Relaxed crystal structures

C2H6O2Se (C2/c), relaxed in r2SCAN+D4:
{"group": "C2/c", "cell": {"a": 8.734, "b": 8.43, "c": 6.713, "beta": 120.05}, "sites": [["C", "8f", 0.0602, 0.212, 0.0687], ["H", "8f", 0.0592, 0.1455, 0.544], ["H", "8f", 0.0983, 0.2949, -0.0232], ["H", "8f", 0.1687, 0.1359, 0.1865], ["O", "8f", 0.1731, 0.4498, 0.4252], ["Se", "4e", 0, 0.3458, 0.25]]}

SeOCl2 (P-1), relaxed in r2SCAN+D4:
{"group": "P-1", "cell": {"a": 4.444, "b": 6.331, "c": 8.626, "alpha": 116.72, "beta": 72.56, "gamma": 111.15}, "sites": [["Se", "2i", 0.8897, 0.2722, 0.132], ["O", "2i", 0.2489, 0.2317, 0.0898], ["Cl", "2i", 0.9893, 0.6806, 0.2426], ["Cl", "2i", 0.6675, 0.2208, 0.3823]]}

SeOCl2 (P-1), relaxed in r2SCAN+rVV10:
{"group": "P-1", "cell": {"a": 4.43, "b": 6.42, "c": 8.496, "alpha": 120.73, "beta": 73.92, "gamma": 110.76}, "sites": [["Se", "2i", 0.8893, 0.2753, 0.1242], ["O", "2i", 0.2511, 0.2414, 0.0883], ["Cl", "2i", 0.9769, 0.6919, 0.2565], ["Cl", "2i", 0.6679, 0.2271, 0.3739]]}

SeOBr2 (P-1), relaxed in r2SCAN+D4:
{"group": "P-1", "cell": {"a": 4.422, "b": 6.554, "c": 9.067, "alpha": 114.52, "beta": 73.38, "gamma": 109.06}, "sites": [["Se", "2i", 0.894, 0.2634, 0.1266], ["O", "2i", 0.2497, 0.2121, 0.0837], ["Br", "2i", 1.002, 0.6786, 0.233], ["Br", "2i", 0.6565, 0.2092, 0.3833]]}

H2SeO3 (P-1), relaxed in r2SCAN+D4:
{"group": "P-1", "cell": {"a": 4.89, "b": 5.211, "c": 6.249, "alpha": 78.63, "beta": 68.36, "gamma": 70.36}, "sites": [["Se", "2i", 0.0381, 0.2114, 0.2021], ["O", "2i", 0.1872, 0.2237, 0.9156], ["O", "2i", 0.2659, 0.3575, 0.2753], ["O", "2i", 0.2352, 0.8819, 0.2862], ["H", "2i", 0.1843, 0.5578, 0.2612], ["H", "2i", 0.4668, 0.8476, 0.2027]]}

CH4O2Se (P-1), relaxed in r2SCAN+D4:
{"group": "P-1", "cell": {"a": 5.523, "b": 6.12, "c": 6.058, "alpha": 72.74, "beta": 66.54, "gamma": 61.48}, "sites": [["Se", "2i", 0.0649, 0.2175, 0.1943], ["C", "2i", 0.2942, 0.2883, 0.3138], ["O", "2i", 0.2228, 0.2628, 0.8932], ["O", "2i", 0.224, 0.8862, 0.263], ["H", "2i", 0.4437, 0.8251, 0.2016], ["H", "2i", 0.2287, 0.2468, 0.5108], ["H", "2i", 0.5184, 0.1672, 0.2317], ["H", "2i", 0.2507, 0.4859, 0.2549]]}

C2H6O2Se (P-1), relaxed in r2SCAN+D4:
{"group": "P-1", "cell": {"a": 5.495, "b": 7.15, "c": 5.937, "alpha": 73.92, "beta": 73.21, "gamma": 89.02}, "sites": [["Se", "2i", 1.048, 0.2849, -0.069], ["C", "2i", 0.2617, 1.1899, 0.4964], ["C", "2i", 0.2721, 0.7144, 0.1472], ["O", "2i", 0.1996, 0.1185, 0.7583], ["O", "2i", -0.185, 0.4985, 0.2435], ["H", "2i", 0.3164, 1.0637, 0.4285], ["H", "2i", 0.0985, 0.2502, 0.4384], ["H", "2i", 0.3465, 0.8649, 0.0959], ["H", "2i", 0.2375, 0.641, 0.3417], ["H", "2i", 0.396, 0.6333, 0.0351], ["H", "2i", 0.4206, 0.3006, 0.4231]]}

C2H4O3Se (P-1), relaxed in r2SCAN+D4:
{"group": "P-1", "cell": {"a": 4.08, "b": 8.104, "c": 6.719, "alpha": 74.23, "beta": 73.26, "gamma": 79.58}, "sites": [["Se", "2i", 0.6166, 0.147, 0.1067], ["O", "2i", 0.4275, 0.1969, 0.9116], ["O", "2i", 0.6267, 0.3472, 0.1692], ["O", "2i", 0.2568, 0.1001, 0.3368], ["C", "2i", 0.2942, 0.396, 0.3002], ["C", "2i", 0.1821, 0.2309, 0.4568], ["H", "2i", -0.0939, 0.2396, 0.5304], ["H", "2i", 0.3224, 0.1921, 0.5812], ["H", "2i", 0.1163, 0.4548, 0.2001], ["H", "2i", 0.335, 0.4896, 0.3779]]}

C2H6O2Se (P-1), relaxed in r2SCAN+D4:
{"group": "P-1", "cell": {"a": 5.682, "b": 6.05, "c": 7.377, "alpha": 77.29, "beta": 73.41, "gamma": 62.36}, "sites": [["Se", "2i", 0.1165, 0.2325, 0.1621], ["C", "2i", 0.3723, 0.3321, 0.2133], ["C", "2i", 0.3485, 0.3279, 0.4239], ["O", "2i", 0.1992, 0.2496, 0.924], ["O", "2i", 0.2845, 0.9088, 0.2347], ["H", "2i", 0.4854, 0.8462, 0.175], ["H", "2i", 0.5687, 0.1974, 0.143], ["H", "2i", 0.3244, 0.519, 0.1385], ["H", "2i", 0.5435, 0.2894, 0.4507], ["H", "2i", 0.2018, 0.5088, 0.473], ["H", "2i", 0.2891, 0.1836, 0.5108]]}

C2H4O2Se (P-1), relaxed in r2SCAN+D4:
{"group": "P-1", "cell": {"a": 5.384, "b": 6.39, "c": 7.279, "alpha": 107.78, "beta": 86.86, "gamma": 61.54}, "sites": [["Se", "2i", 0.0644, 0.297, 0.1296], ["C", "2i", 0.2975, 0.4056, 0.2768], ["C", "2i", 0.196, 0.6519, 0.3787], ["O", "2i", 0.2421, 0.2138, 0.8985], ["O", "2i", 0.2012, 0.0004, 0.1589], ["H", "2i", 0.422, 0.9102, 0.1357], ["H", "2i", 0.5151, 0.2477, 0.2566], ["H", "2i", 0.3328, 0.7132, 0.4526], ["H", "2i", 0.9789, 0.8003, 0.3875]]}

(C2H6O2Se)(CH4O2Se) (P1), relaxed in r2SCAN+D4:
{"group": "P1", "cell": {"a": 6.051, "b": 6.157, "c": 7.269, "alpha": 66.74, "beta": 58.44, "gamma": 58.35}, "sites": [["Se", "1a", 0.1165, 0.2325, 0.171], ["C", "1a", 0.3416, 0.3506, 0.1992], ["C", "1a", 0.3993, 0.2192, 0.4035], ["O", "1a", 0.2575, 0.2565, 0.8974], ["O", "1a", 0.2794, 0.8966, 0.2597], ["H", "1a", 0.4935, 0.8394, 0.1789], ["H", "1a", 0.535, 0.3121, 0.0502], ["H", "1a", 0.2169, 0.5587, 0.1913], ["H", "1a", 0.4931, 0.3168, 0.4208], ["H", "1a", 0.2077, 0.2258, 0.5511], ["H", "1a", 0.5482, 0.0181, 0.3927], ["Se", "1a", 0.9739, 0.8029, 0.7816], ["C", "1a", 0.7795, 0.6875, 0.7208], ["O", "1a", 0.8189, 0.7677, 0.0557], ["O", "1a", 0.7957, 0.1378, 0.6994], ["H", "1a", 0.5821, 0.1855, 0.7753], ["H", "1a", 0.5535, 0.8038, 0.7974], ["H", "1a", 0.8374, 0.4833, 0.7883], ["H", "1a", 0.8558, 0.719, 0.5438]]}

CH4O2Se (P-1), relaxed in revPBE+D3:
{"group": "P-1", "cell": {"a": 5.563, "b": 6.134, "c": 6.083, "alpha": 72.61, "beta": 66.52, "gamma": 62}, "sites": [["Se", "2i", 0.0687, 0.2149, 0.1912], ["C", "2i", 0.2987, 0.288, 0.3105], ["O", "2i", 0.2239, 0.2643, 0.8868], ["O", "2i", 0.2269, 0.8807, 0.2611], ["H", "2i", 0.4459, 0.8224, 0.2028], ["H", "2i", 0.2332, 0.2449, 0.5076], ["H", "2i", 0.5215, 0.1702, 0.2278], ["H", "2i", 0.2533, 0.4862, 0.252]]}

CH4O2Se (P21), relaxed in r2SCAN+D4:
{"group": "P2_1", "cell": {"a": 6.955, "b": 6.341, "c": 4.76, "beta": 123.56}, "sites": [["Se", "2a", 0.8515, 0.039, 0.1137], ["O", "2a", 1.1191, 0.9432, 0.3444], ["O", "2a", 0.794, 0.0587, 0.7024], ["C", "2a", 0.6601, 0.7925, 0.0029], ["H", "2a", 0.832, 0.2114, 0.6837], ["H", "2a", 0.4827, 0.8473, 0.8413], ["H", "2a", 0.6967, 0.7271, 0.2389], ["H", "2a", 0.7036, 0.6825, 0.8704]]}

CH4O2Se (P-1), relaxed in r2SCAN+D4:
{"group": "P-1", "cell": {"a": 4.768, "b": 5.977, "c": 6.187, "alpha": 108.13, "beta": 93.7, "gamma": 84.41}, "sites": [["Se", "2i", 0.0154, 0.2803, 0.1959], ["C", "2i", 0.3071, 0.1363, 0.3534], ["O", "2i", 0.1303, 0.1876, 0.9288], ["O", "2i", 0.1502, 0.5642, 0.3047], ["H", "2i", 0.0406, 0.6662, 0.2195], ["H", "2i", 0.2069, 0.0426, 0.448], ["H", "2i", 0.4227, 0.2774, 0.4672], ["H", "2i", 0.4402, 1.0155, 0.2236]]}
